Relaxed structures: Fm-3m Pt(100) on I4/mmm Hf3Te2(001)

9 cells of Pt(100) on 5 of Hf3Te2(001), with [01-1] along [2-10]; the film is strained by −1.4% and −1.4% in the plane and +2.3% along its normal. The learned potential PET-MAD placed the film on the substrate, for up to three pairs of terminations. DFT then relaxed up to 6 Å on each side of the interface, with the rest of the substrate held and the rest of the film rigid, and the same atoms of each slab alone.

The interface (Hf30Pt54Te20), relaxed in r2SCAN+rVV10:
104
Lattice="3.6801 7.3601 0 -7.3601 3.6801 0 0 0 40.32" pbc="T T F"
Te -1.835 1.838 6.52
Te -5.515 5.519 6.52
Te -1.835 5.519 6.52
Te 1.845 5.519 6.52
Te -1.835 9.198 6.52
Hf -7.358 3.678 7.842
Hf -3.678 3.678 7.842
Hf 0.002 3.678 7.842
Hf -3.678 7.358 7.842
Hf 0.002 7.358 7.842
Hf -1.838 1.838 9.526
Hf -5.518 5.518 9.526
Hf -1.838 5.518 9.526
Hf 1.842 5.518 9.526
Hf -1.838 9.198 9.526
Hf 0 0 11.226
Hf -3.68 3.68 11.226
Hf 0 3.68 11.226
Hf -3.68 7.36 11.226
Hf 0 7.36 11.226
Te -1.84 1.84 12.541
Te -5.52 5.52 12.541
Te -1.84 5.52 12.541
Te 1.84 5.52 12.541
Te -1.84 9.2 12.541
Te 0 0 15.624
Te -3.68 3.68 15.624
Te 0 3.68 15.624
Te -3.68 7.36 15.624
Te 0 7.36 15.624
Hf -1.84 1.84 16.939
Hf -5.52 5.52 16.939
Hf -1.84 5.52 16.939
Hf 1.84 5.52 16.939
Hf -1.84 9.2 16.939
Hf -3.687 3.685 18.632
Hf -3.684 7.356 18.626
Hf 0.002 7.365 18.628
Hf 3.671 7.362 18.632
Hf -0.002 3.68 18.657
Hf -1.853 1.84 20.381
Hf -5.528 5.518 20.384
Hf -1.855 5.528 20.379
Hf 1.837 5.527 20.384
Hf -1.85 9.202 20.45
Te -0.002 0.009 21.619
Te -3.683 3.678 21.62
Te -0.018 3.689 21.648
Te -0.018 7.349 21.607
Te -3.705 7.373 21.603
Pt 0.565 1.88 23.632
Pt -1.934 3.038 23.641
Pt 1.729 4.394 23.628
Pt -0.791 5.538 23.603
Pt -1.949 9.242 23.747
Pt -4.446 4.323 24.012
Pt 2.951 6.747 24.016
Pt -3.128 6.79 24.033
Pt 0.48 8.058 24.031
Pt -0.118 3.721 25.724
Pt -1.326 1.322 25.913
Pt -6.262 3.737 25.939
Pt -2.516 4.924 25.913
Pt 1.082 6.119 25.908
Pt -5.079 6.194 25.908
Pt -3.819 8.621 25.943
Pt -3.791 2.503 25.951
Pt -1.34 7.387 25.955
Pt 0.479 1.897 27.916
Pt -1.95 3.12 27.919
Pt -4.413 4.345 27.924
Pt 1.703 4.324 27.917
Pt -0.725 5.548 27.921
Pt -3.197 6.78 27.922
Pt 2.933 6.796 27.922
Pt 0.499 8.011 27.924
Pt -1.968 9.244 27.951
Pt -1.351 1.27 29.928
Pt -3.804 2.496 29.928
Pt -6.258 3.723 29.928
Pt -0.124 3.723 29.928
Pt -2.578 4.95 29.928
Pt -5.031 6.176 29.928
Pt 1.102 6.176 29.928
Pt -1.351 7.403 29.928
Pt -3.804 8.63 29.928
Pt 0.489 1.883 31.932
Pt -1.965 3.109 31.932
Pt -4.418 4.336 31.932
Pt 1.716 4.336 31.932
Pt -0.738 5.563 31.932
Pt -3.191 6.79 31.932
Pt 2.942 6.79 31.932
Pt 0.489 8.016 31.932
Pt -1.965 9.243 31.932
Pt -1.351 1.27 33.886
Pt -3.804 2.497 33.886
Pt -6.258 3.724 33.886
Pt -0.124 3.724 33.886
Pt -2.578 4.951 33.886
Pt -5.031 6.177 33.886
Pt 1.102 6.177 33.886
Pt -1.351 7.404 33.886
Pt -3.805 8.631 33.886

The strained slab of Fm-3m Pt(100) alone (Pt54), relaxed in r2SCAN+rVV10:
54
Lattice="3.6801 7.3601 0 -7.3601 3.6801 0 0 0 23.04" pbc="T T F"
Pt 0.473 1.894 6.551
Pt -1.981 3.119 6.551
Pt -4.434 4.348 6.55
Pt 1.701 4.347 6.55
Pt -0.753 5.572 6.55
Pt -3.206 6.801 6.551
Pt 2.927 6.8 6.551
Pt 0.473 8.026 6.551
Pt -1.979 9.254 6.55
Pt -1.367 1.28 8.523
Pt -3.82 2.506 8.523
Pt -6.273 3.734 8.523
Pt -0.14 3.733 8.523
Pt -2.593 4.96 8.523
Pt -5.046 6.187 8.523
Pt 1.087 6.186 8.523
Pt -1.366 7.413 8.523
Pt -3.819 8.64 8.523
Pt 0.473 1.891 10.518
Pt -1.981 3.118 10.518
Pt -4.434 4.345 10.519
Pt 1.7 4.345 10.519
Pt -0.754 5.571 10.519
Pt -3.207 6.798 10.518
Pt 2.927 6.798 10.518
Pt 0.473 8.024 10.519
Pt -1.98 9.251 10.519
Pt -1.367 1.275 12.518
Pt -3.821 2.502 12.518
Pt -6.274 3.728 12.518
Pt -0.141 3.728 12.518
Pt -2.594 4.955 12.518
Pt -5.047 6.182 12.518
Pt 1.086 6.182 12.518
Pt -1.367 7.409 12.518
Pt -3.821 8.635 12.518
Pt 0.473 1.888 14.521
Pt -1.981 3.115 14.521
Pt -4.434 4.342 14.521
Pt 1.699 4.342 14.521
Pt -0.754 5.568 14.521
Pt -3.208 6.795 14.521
Pt 2.926 6.795 14.521
Pt 0.472 8.022 14.521
Pt -1.981 9.248 14.521
Pt -1.367 1.276 16.476
Pt -3.821 2.503 16.476
Pt -6.274 3.73 16.476
Pt -0.141 3.729 16.476
Pt -2.594 4.956 16.476
Pt -5.048 6.183 16.476
Pt 1.086 6.183 16.476
Pt -1.367 7.41 16.476
Pt -3.821 8.636 16.476
